Relaxed structures: Ru(0001) on Li2CO3(001) (zabuyelite structure)

The metal film is strained to fit the substrate, and the learned potential PET-MAD placed it. DFT then relaxed the substrate's upper half and the film's two nearest planes, with the rest of the film rigid.

The interface (16 C, 32 Li, 48 O and 52 Ru atoms), relaxed in r2SCAN+rVV10:
148
Lattice="9.6758 0 0 4.5889 8.5185 0 0 0 28.9999" pbc="T T F"
Li 3.178 2.327 5.521
Li 8.016 2.327 5.521
O 2.502 4.049 5.5
O 7.34 4.049 5.5
Li 5.473 6.586 5.521
Li 10.31 6.586 5.521
O 4.796 8.308 5.5
O 9.634 8.308 5.5
C 0.791 0.899 5.733
C 5.629 0.899 5.733
O 4.988 2.003 5.687
O 9.826 2.003 5.687
C 3.085 5.158 5.733
C 7.923 5.158 5.733
O 7.283 6.263 5.687
O 12.121 6.263 5.687
O 2.057 0.909 6.04
O 6.895 0.909 6.04
O 4.351 5.168 6.04
O 9.19 5.168 6.04
Li 5.601 3.711 6.153
Li 10.439 3.711 6.153
Li 7.896 7.97 6.153
Li 12.734 7.97 6.153
Li 2.318 1.071 8.017
Li 7.156 1.071 8.017
Li 4.613 5.33 8.017
Li 9.451 5.33 8.017
O 5.884 3.892 8.146
O 10.722 3.892 8.146
O 8.179 8.151 8.146
O 13.017 8.151 8.146
O 2.955 2.788 8.451
O 7.793 2.788 8.451
C 2.296 3.88 8.468
C 7.134 3.88 8.468
O 5.249 7.048 8.451
O 10.087 7.048 8.451
C 4.591 8.139 8.468
C 9.429 8.139 8.468
O 0.584 0.723 8.811
O 5.422 0.723 8.811
O 2.879 4.982 8.811
O 7.717 4.982 8.811
Li 4.756 2.534 8.936
Li 9.594 2.534 8.936
Li 7.05 6.793 8.936
Li 11.888 6.793 8.936
Li 5.774 0.867 10.745
Li 0.936 0.879 10.806
Li 3.232 5.134 10.772
Li 8.091 5.146 10.785
O 5.133 2.68 10.91
O 9.941 2.687 10.914
O 12.232 6.944 10.894
O 7.428 6.966 10.906
C 10.544 3.785 11.236
O 9.912 4.889 11.216
O 2.752 0.642 11.255
O 7.548 0.611 11.296
C 5.702 3.787 11.263
O 5.036 4.872 11.278
C 12.801 8.041 11.269
C 7.999 8.071 11.262
O 2.12 3.756 11.568
O 6.949 3.783 11.6
O 4.367 8.033 11.625
O 9.244 8.068 11.622
Li 3.413 2.336 11.728
Li 8.2 2.321 11.717
Li 5.666 6.601 11.702
Li 10.502 6.598 11.725
Li 2.409 3.99 13.533
Li 7.294 4.009 13.573
O 5.936 6.788 13.649
Li 4.652 8.225 13.633
O 3.775 2.544 13.715
O 8.442 2.466 13.698
O 10.816 6.816 13.69
Li 9.533 8.272 13.651
O 10.41 1.448 13.914
C 9.726 2.527 13.908
O 7.898 5.763 13.885
C 7.208 6.84 13.912
O 12.737 5.723 13.965
O 10.287 3.661 14.09
C 12.044 6.784 14.086
C 4.956 2.527 14.231
O 7.756 7.964 14.181
Li 4.885 5.378 14.347
Li 2.514 1.194 14.371
O 5.606 3.616 14.415
Li 9.667 5.419 14.365
Li 7.376 1.135 14.554
O 5.487 1.391 14.57
O 12.578 7.856 14.594
Ru 5.619 1.25 17.081
Ru 10.803 2.549 17.149
Ru 6.288 3.869 17.11
Ru 12.167 7.796 17.083
Ru 3.042 0.567 17.166
Ru 8.241 1.923 17.176
Ru 3.68 3.22 17.166
Ru 8.885 4.514 17.162
Ru 11.471 5.164 17.16
Ru 4.378 5.827 17.179
Ru 6.957 6.482 17.162
Ru 9.541 7.112 17.152
Ru 5.062 8.453 17.16
Ru 8.635 0.393 19.195
Ru 1.555 1.038 19.181
Ru 4.138 1.694 19.189
Ru 6.717 2.344 19.184
Ru 9.301 3.006 19.212
Ru 2.217 3.662 19.194
Ru 4.798 4.322 19.197
Ru 7.383 4.965 19.179
Ru 9.971 5.633 19.192
Ru 12.555 6.29 19.195
Ru 5.468 6.936 19.206
Ru 8.064 7.588 19.208
Ru 10.646 8.252 19.159
Ru 3.044 0.588 21.314
Ru 5.63 1.243 21.314
Ru 8.216 1.898 21.314
Ru 10.801 2.553 21.314
Ru 3.711 3.209 21.314
Ru 6.297 3.864 21.314
Ru 8.883 4.519 21.314
Ru 11.469 5.175 21.314
Ru 4.379 5.83 21.314
Ru 6.965 6.485 21.314
Ru 9.551 7.14 21.314
Ru 12.137 7.796 21.314
Ru 5.047 8.451 21.314
Ru 8.632 0.369 23.442
Ru 1.542 1.025 23.442
Ru 4.128 1.68 23.442
Ru 6.714 2.335 23.442
Ru 9.3 2.99 23.442
Ru 2.21 3.646 23.442
Ru 4.796 4.301 23.442
Ru 7.382 4.956 23.442
Ru 9.968 5.611 23.442
Ru 12.554 6.267 23.442
Ru 5.464 6.922 23.442
Ru 8.05 7.577 23.442
Ru 10.635 8.232 23.442

The substrate's slab alone (16 C, 32 Li and 48 O atoms), relaxed in r2SCAN+rVV10:
96
Lattice="9.6758 0 0 4.5889 8.5185 0 0 0 28.9999" pbc="T T F"
Li 3.178 2.327 5.521
Li 8.016 2.327 5.521
O 2.502 4.049 5.5
O 7.34 4.049 5.5
Li 5.473 6.586 5.521
Li 10.31 6.586 5.521
O 4.796 8.308 5.5
O 9.634 8.308 5.5
C 0.791 0.899 5.733
C 5.629 0.899 5.733
O 4.988 2.003 5.687
O 9.826 2.003 5.687
C 3.085 5.158 5.733
C 7.923 5.158 5.733
O 7.283 6.263 5.687
O 12.121 6.263 5.687
O 2.057 0.909 6.04
O 6.895 0.909 6.04
O 4.351 5.168 6.04
O 9.19 5.168 6.04
Li 5.601 3.711 6.153
Li 10.439 3.711 6.153
Li 7.896 7.97 6.153
Li 12.734 7.97 6.153
Li 2.318 1.071 8.017
Li 7.156 1.071 8.017
Li 4.613 5.33 8.017
Li 9.451 5.33 8.017
O 5.884 3.892 8.146
O 10.722 3.892 8.146
O 8.179 8.151 8.146
O 13.017 8.151 8.146
O 2.955 2.788 8.451
O 7.793 2.788 8.451
C 2.296 3.88 8.468
C 7.134 3.88 8.468
O 5.249 7.048 8.451
O 10.087 7.048 8.451
C 4.591 8.139 8.468
C 9.429 8.139 8.468
O 0.584 0.723 8.811
O 5.422 0.723 8.811
O 2.879 4.982 8.811
O 7.717 4.982 8.811
Li 4.756 2.534 8.936
Li 9.594 2.534 8.936
Li 7.05 6.793 8.936
Li 11.888 6.793 8.936
Li 0.983 0.893 10.752
Li 5.821 0.893 10.752
Li 3.278 5.152 10.752
Li 8.116 5.152 10.752
O 5.154 2.704 10.878
O 9.992 2.704 10.878
O 7.449 6.963 10.878
O 12.287 6.963 10.878
O 2.785 0.639 11.237
O 7.623 0.639 11.237
C 5.738 3.807 11.22
C 10.575 3.807 11.22
O 5.079 4.898 11.237
O 9.917 4.898 11.237
C 8.032 8.066 11.22
C 12.87 8.066 11.22
O 2.149 3.794 11.544
O 6.987 3.794 11.544
O 4.444 8.053 11.544
O 9.282 8.053 11.544
Li 3.422 2.356 11.672
Li 8.26 2.356 11.672
Li 5.717 6.615 11.672
Li 10.555 6.615 11.672
Li 2.436 3.979 13.531
Li 7.273 3.979 13.531
Li 4.73 8.238 13.531
Li 9.568 8.238 13.531
O 3.689 2.522 13.643
O 8.527 2.522 13.643
O 5.983 6.782 13.643
O 10.821 6.782 13.643
O 5.595 1.427 13.995
O 10.433 1.427 13.995
C 4.954 2.532 13.953
C 9.791 2.532 13.953
O 7.89 5.686 13.995
O 12.728 5.686 13.995
C 7.248 6.791 13.953
C 12.086 6.791 13.953
Li 2.567 1.105 14.166
Li 7.404 1.105 14.166
O 5.537 3.641 14.193
O 10.375 3.641 14.193
Li 4.861 5.364 14.166
Li 9.699 5.364 14.166
O 7.831 7.9 14.193
O 12.669 7.9 14.193

The strained film alone (52 Ru atoms), relaxed in r2SCAN+rVV10:
52
Lattice="9.6758 0 0 4.5889 8.5185 0 0 0 28.9999" pbc="T T F"
Ru 2.96 0.428 16.482
Ru 5.546 1.084 16.482
Ru 8.132 1.739 16.482
Ru 10.717 2.394 16.482
Ru 3.627 3.05 16.482
Ru 6.213 3.705 16.482
Ru 8.799 4.36 16.482
Ru 11.385 5.015 16.482
Ru 4.295 5.671 16.482
Ru 6.881 6.326 16.482
Ru 9.467 6.981 16.482
Ru 12.053 7.636 16.482
Ru 4.963 8.292 16.482
Ru 8.554 0.227 18.526
Ru 1.464 0.883 18.526
Ru 4.05 1.538 18.526
Ru 6.636 2.193 18.526
Ru 9.221 2.848 18.526
Ru 2.131 3.504 18.526
Ru 4.717 4.159 18.526
Ru 7.303 4.814 18.526
Ru 9.889 5.47 18.526
Ru 12.475 6.125 18.526
Ru 5.385 6.78 18.526
Ru 7.971 7.435 18.526
Ru 10.557 8.091 18.526
Ru 2.96 0.429 20.649
Ru 5.546 1.084 20.649
Ru 8.132 1.739 20.649
Ru 10.718 2.395 20.649
Ru 3.628 3.05 20.649
Ru 6.214 3.705 20.649
Ru 8.8 4.36 20.649
Ru 11.385 5.016 20.649
Ru 4.295 5.671 20.649
Ru 6.881 6.326 20.649
Ru 9.467 6.981 20.649
Ru 12.053 7.637 20.649
Ru 4.963 8.292 20.649
Ru 8.549 0.21 22.777
Ru 1.459 0.866 22.777
Ru 4.045 1.521 22.777
Ru 6.631 2.176 22.777
Ru 9.216 2.832 22.777
Ru 2.126 3.487 22.777
Ru 4.712 4.142 22.777
Ru 7.298 4.797 22.777
Ru 9.884 5.453 22.777
Ru 12.47 6.108 22.777
Ru 5.38 6.763 22.777
Ru 7.966 7.418 22.777
Ru 10.552 8.074 22.777
